Relaxed structures from a DFT study of the surface groups on Ge(110), with one H on each top Ge atom

They can include metastable forms, forms that only their symmetry keeps from distorting, and reference structures, such as a clean host or a free molecule. Many lattices were held, and may come from another functional. Learned potentials proposed many of the starting structures, and made any amorphous part.

A slab (60 Ge and 24 H atoms), relaxed in rev-vdW-DF2 with the first 24 atoms held:
84
Lattice="11.9997 0 0 0 11.3135 0 0 0 20" pbc="T T F"
H 2 0.518 4.75
H 6 0.518 4.75
H 10 0.518 4.75
H 0 3.724 4.75
H 4 3.724 4.75
H 8 3.724 4.75
H 2 6.175 4.75
H 6 6.175 4.75
H 10 6.175 4.75
H 0 9.381 4.75
H 4 9.381 4.75
H 8 9.381 4.75
Ge 2 1.414 6.003
Ge 6 1.414 6.003
Ge 10 1.414 6.003
Ge 0 2.828 6.003
Ge 4 2.828 6.003
Ge 8 2.828 6.003
Ge 2 7.071 6.003
Ge 6 7.071 6.003
Ge 10 7.071 6.003
Ge 0 8.485 6.003
Ge 4 8.485 6.003
Ge 8 8.485 6.003
Ge 2 0.012 8.034
Ge 6 0.012 8.034
Ge 10 0.012 8.034
Ge 0 4.231 8.033
Ge 4 4.231 8.033
Ge 8 4.231 8.033
Ge 2 5.669 8.034
Ge 6 5.669 8.033
Ge 10 5.669 8.033
Ge 0 9.888 8.033
Ge 4 9.887 8.033
Ge 8 9.888 8.033
Ge 2 1.403 10.08
Ge 6 1.403 10.08
Ge 10 1.403 10.08
Ge 0 2.842 10.08
Ge 4 2.842 10.08
Ge 8 2.842 10.08
Ge 2 7.059 10.08
Ge 6 7.059 10.08
Ge 9.999 7.059 10.08
Ge 0 8.499 10.079
Ge 4 8.499 10.08
Ge 8 8.499 10.08
Ge 2 0.015 12.129
Ge 6 0.015 12.129
Ge 10 0.015 12.129
Ge 0 4.228 12.13
Ge 4 4.227 12.13
Ge 8 4.228 12.13
Ge 2 5.672 12.13
Ge 6 5.672 12.129
Ge 10 5.672 12.129
Ge 0 9.884 12.129
Ge 4 9.885 12.129
Ge 8 9.884 12.13
Ge 2 1.421 14.153
Ge 6 1.421 14.153
Ge 10 1.421 14.153
Ge 0 2.82 14.154
Ge 4 2.82 14.154
Ge 8 2.82 14.154
Ge 2 7.079 14.153
Ge 6 7.079 14.153
Ge 10 7.079 14.153
Ge 0 8.477 14.153
Ge 4 8.477 14.153
Ge 8 8.477 14.153
H 2 0.473 15.391
H 6 0.473 15.391
H 10 0.473 15.391
H 0 3.767 15.392
H 4 3.767 15.392
H 8 3.767 15.392
H 2 6.131 15.392
H 6 6.131 15.391
H 10 6.131 15.391
H 0.001 9.425 15.391
H 4 9.425 15.392
H 8 9.425 15.392

A slab (60 Ge and 24 H atoms), relaxed in PBEsol with the first 24 atoms held:
84
Lattice="11.9997 0 0 0 11.3135 0 0 0 20" pbc="T T F"
H 2 0.518 4.75
H 6 0.518 4.75
H 10 0.518 4.75
H 0 3.724 4.75
H 4 3.724 4.75
H 8 3.724 4.75
H 2 6.175 4.75
H 6 6.175 4.75
H 10 6.175 4.75
H 0 9.381 4.75
H 4 9.381 4.75
H 8 9.381 4.75
Ge 2 1.414 6.003
Ge 6 1.414 6.003
Ge 10 1.414 6.003
Ge 0 2.828 6.003
Ge 4 2.828 6.003
Ge 8 2.828 6.003
Ge 2 7.071 6.003
Ge 6 7.071 6.003
Ge 10 7.071 6.003
Ge 0 8.485 6.003
Ge 4 8.485 6.003
Ge 8 8.485 6.003
Ge 2 0.005 8.001
Ge 6 0.005 8.001
Ge 10 0.005 8.001
Ge 0 4.239 8
Ge 4 4.239 8.001
Ge 8 4.239 8.001
Ge 2 5.661 8.001
Ge 6 5.661 8.001
Ge 10 5.661 8.001
Ge 0 9.896 8
Ge 4 9.896 8.001
Ge 8 9.896 8
Ge 2 1.41 10.014
Ge 6 1.41 10.014
Ge 10 1.41 10.014
Ge 0 2.835 10.013
Ge 4 2.835 10.014
Ge 8 2.835 10.014
Ge 2 7.067 10.014
Ge 6 7.067 10.014
Ge 10 7.067 10.013
Ge 0 8.491 10.013
Ge 4 8.492 10.014
Ge 7.999 8.492 10.013
Ge 2 0.007 12.028
Ge 6 0.007 12.029
Ge 10 0.006 12.028
Ge 0 4.239 12.028
Ge 4 4.238 12.029
Ge 8.001 4.238 12.028
Ge 2 5.663 12.028
Ge 6 5.663 12.028
Ge 10 5.664 12.027
Ge 0.001 9.894 12.027
Ge 4 9.895 12.028
Ge 8 9.895 12.028
Ge 2 1.431 14.011
Ge 6 1.431 14.012
Ge 10 1.43 14.011
Ge 0 2.813 14.01
Ge 4 2.812 14.011
Ge 8 2.812 14.011
Ge 2 7.087 14.011
Ge 6 7.087 14.011
Ge 10 7.088 14.011
Ge 0.001 8.469 14.011
Ge 4 8.469 14.011
Ge 8 8.469 14.011
H 1.999 0.517 15.266
H 6.001 0.517 15.267
H 10.001 0.517 15.266
H 0 3.725 15.266
H 4 3.725 15.267
H 8.001 3.725 15.266
H 2 6.173 15.266
H 6 6.173 15.266
H 10.001 6.173 15.266
H 0.001 9.383 15.266
H 4.001 9.382 15.266
H 7.999 9.382 15.266
